Relaxed point defects in SnZrO3 (R-3)

Each is one defect in a periodic cell, named by the atoms that it adds and removes. Nearby atoms may have rearranged, and its site needn't be the most stable one. Unless it was free, the lattice is the bulk crystal's, which may come from another functional.

Sn in place of one O atom (O35Sn13Zr12, charge -1, atomic moments summing to 0.6 μB), loosely relaxed in r2SCAN+rVV10:
60
Lattice="-2.7123 -7.8297 6.7608 -8.1369 1.5659 6.7608 -8.1369 -1.5659 -6.7608" pbc="T T T"
Sn -8.831 -1.655 -4.234
Sn -8.085 -4.705 -2.2
O -12.552 -3.188 -1.222
O -9.924 -4.792 -1.089
O -9.896 -1.593 -1.106
O -4.553 -1.557 -1.113
O -7.247 -3.121 -1.038
Zr -13.467 -1.663 -0.221
Zr -10.763 -3.2 -0.056
Zr -2.743 -1.553 -0.122
Zr -5.444 -3.104 -0.016
Zr -8.155 -1.529 0.042
Zr -10.824 -6.324 0.122
O -11.691 -1.667 0.94
O -14.421 -3.122 0.985
O -11.667 -4.69 1.116
O -6.236 -4.692 1.12
O -9.046 -3.099 1.115
O -3.644 -3.064 1.052
O -1.061 -1.676 1.098
O -6.341 -1.584 1.113
O -8.94 0.023 1.13
O -3.567 0.008 1.061
O -11.872 -7.706 1.219
O -8.998 -6.29 1.151
Sn -13.538 -4.659 2.196
Sn -8.079 -4.676 2.242
Sn -11.017 -0.094 2.233
Sn -5.381 0.009 2.188
Sn -14.16 -0.388 2.438
Sn -13.51 -7.758 4.543
Sn -8.226 -7.804 4.467
Sn -5.424 -3.251 4.525
Sn -10.836 -3.135 4.538
O -15.452 -7.806 5.647
O -10.023 -7.821 5.642
O -7.128 -6.065 5.639
O -12.693 -3.097 5.642
O -7.282 -3.071 5.622
O -9.897 -1.516 5.615
O -4.536 -7.79 5.658
O -12.559 -6.182 5.669
O -15.301 -4.776 5.683
O -4.409 -4.756 5.665
O -9.915 -4.714 5.668
O -7.212 0.025 5.69
O -18.031 -6.328 5.849
Zr -8.11 -4.648 6.713
Zr -10.811 -6.259 6.825
Zr -16.193 -6.247 6.826
Zr -5.434 -6.223 6.766
Zr -13.49 -4.668 6.769
Zr -8.138 -1.519 6.808
O -8.987 -6.217 7.845
O -14.382 -6.2 7.858
O -11.718 -4.679 7.875
O -6.339 -4.669 7.861
O -8.972 -3.092 7.877
Sn -10.828 -3.046 8.952
Sn -10.826 -6.206 11.346

Sn in place of one O atom (O35Sn13Zr12, charge -3, atomic moments summing to 0.5 μB), loosely relaxed in r2SCAN+rVV10:
60
Lattice="-2.7123 -7.8297 6.7608 -8.1369 1.5659 6.7608 -8.1369 -1.5659 -6.7608" pbc="T T T"
Sn -8.847 -1.57 -4.171
O -10.238 -4.835 -1.241
O -12.643 -3.197 -1.217
O -7.106 -2.929 -1.16
O -4.527 -1.58 -1.123
O -9.899 -1.534 -1.14
Zr -10.748 -3.242 -0.226
Zr -13.482 -1.731 -0.062
Zr -2.754 -1.544 -0.089
Zr -10.827 -6.284 0.018
Zr -5.432 -3.105 -0.005
Zr -8.139 -1.525 -0.028
O -9.012 -3.151 0.948
O -8.973 -6.258 1.019
O -6.292 -4.713 1.043
O -14.437 -3.276 1.023
O -11.674 -1.713 0.953
O -11.587 -4.661 1.099
O -3.655 -3.047 1.11
O -6.359 -1.611 1.138
O -1.077 -1.62 1.113
O -3.609 -0.007 1.099
O -11.892 -7.638 1.215
O -8.937 -0.018 1.157
Sn -8.13 -4.685 2.148
Sn -11.028 -0.14 2.23
Sn -5.408 -0.038 2.235
Sn -13.41 -4.735 2.286
Sn -14.231 -0.271 2.421
Sn -15.451 -2.538 3.78
Sn -8.208 -7.757 4.433
Sn -13.573 -7.713 4.554
Sn -5.518 -3.259 4.57
Sn -10.795 -3.163 4.59
O -15.131 -5.066 5.584
O -15.525 -7.925 5.681
O -9.99 -7.771 5.672
O -4.57 -7.778 5.69
O -12.506 -6.221 5.687
O -7.129 -5.968 5.74
O -4.521 -4.751 5.688
O -12.643 -3.113 5.684
O -7.362 -3.08 5.682
O -9.905 -1.526 5.672
O -18.066 -6.38 5.824
O -9.921 -4.708 5.762
O -7.23 -0.014 5.786
Zr -16.179 -6.259 6.723
Zr -13.526 -4.713 6.737
Zr -5.451 -6.206 6.843
Zr -8.12 -4.643 6.839
Zr -10.819 -6.265 6.901
Zr -8.17 -1.526 6.905
O -14.391 -6.25 7.876
O -9.005 -6.228 7.946
O -11.75 -4.71 7.933
O -6.37 -4.693 8
O -9.033 -3.077 7.98
Sn -10.889 -3.056 9.037
Sn -10.843 -6.287 11.4

Sn in place of one Zr atom (O36Sn13Zr11, charge -2), loosely relaxed in r2SCAN+rVV10:
60
Lattice="-2.7123 -7.8297 6.7608 -8.1369 1.5659 6.7608 -8.1369 -1.5659 -6.7608" pbc="T T T"
Sn -8.143 -1.574 -4.563
Sn -8.121 -4.773 -2.248
O -10.209 -1.636 -1.263
O -7.096 -3.299 -1.208
O -9.994 -4.701 -1.126
O -4.509 -1.595 -1.103
O -12.687 -3.157 -1.049
Zr -10.844 -6.238 -0.03
Zr -10.801 -3.104 0.013
Zr -5.48 -3.105 0.026
Zr -13.546 -1.585 -0.011
Sn -8.143 -1.559 -0.046
Zr -2.737 -1.575 -0.039
O -11.756 -7.785 1.097
O -9.092 -6.335 1.115
O -11.764 -4.725 1.062
O -6.27 -4.719 1.129
O -14.51 -3.074 1.126
O -3.586 -3.125 1.051
O -11.796 -1.612 1.116
O -0.937 -1.594 1.085
O -14.426 -0.022 1.114
O -3.514 0 1.119
O -9.158 -3.287 1.204
O -6.133 -1.61 1.242
O -9.124 0.216 1.281
Sn -8.132 -4.771 2.244
Sn -13.562 -4.699 2.191
Sn -5.357 0.029 2.246
Sn -10.927 0.039 2.281
Sn -13.64 -7.79 4.511
Sn -8.063 -7.769 4.48
Sn -10.869 -3.13 4.58
Sn -5.433 -3.143 4.57
O -9.854 -7.553 5.47
O -4.567 -7.822 5.64
O -7.161 -6.193 5.649
O -4.489 -4.772 5.631
O -9.894 -1.511 5.635
O -15.467 -7.826 5.654
O -18.054 -6.225 5.66
O -12.642 -6.237 5.668
O -15.34 -4.788 5.651
O -9.95 -4.675 5.717
O -12.682 -3.128 5.68
O -7.29 -3.127 5.656
O -7.21 -0.046 5.658
Zr -8.163 -4.717 6.736
Zr -16.272 -6.269 6.791
Zr -10.855 -6.346 6.778
Zr -5.412 -6.261 6.78
Zr -13.536 -4.691 6.752
Zr -8.14 -1.565 6.776
O -11.757 -4.709 7.833
O -6.353 -4.725 7.849
O -14.515 -6.189 7.888
O -9.042 -6.225 7.877
O -8.956 -3.131 7.883
Sn -10.844 -3.141 8.928
Sn -10.835 -6.26 11.322
